Relaxed crystal structures

LaTaO4 (P2/c), relaxed in r2SCAN0:
{"group": "P2/c", "cell": {"a": 5.305, "b": 5.697, "c": 5.454, "beta": 96.62}, "sites": [["La", "2e", 0, 0.7667, 0.25], ["Ta", "2f", 0.5, 0.3188, 0.25], ["O", "4g", 0.2812, 0.4375, 0.4953], ["O", "4g", 0.26, 0.1032, 0.1164]]}

ThZrO4 (P2/c), relaxed in r2SCAN0:
{"group": "P2/c", "cell": {"a": 5.322, "b": 5.547, "c": 5.491, "beta": 95.45}, "sites": [["Th", "2e", 0, 0.7634, 0.25], ["Zr", "2f", 0.5, 0.2985, 0.25], ["O", "4g", 0.263, 0.453, 0.486], ["O", "4g", 0.2464, 0.0671, 0.0858]]}

HfGeO4 (I41/a), relaxed in r2SCAN0:
{"group": "I4_1/a", "origin": 2, "cell": {"a": 4.829, "c": 10.451}, "sites": [["Hf", "4a", 0, 0.25, 0.125], ["Ge", "4b", 0, 0.25, 0.625], ["O", "16f", 0.171, -0.0175, 0.7067]]}
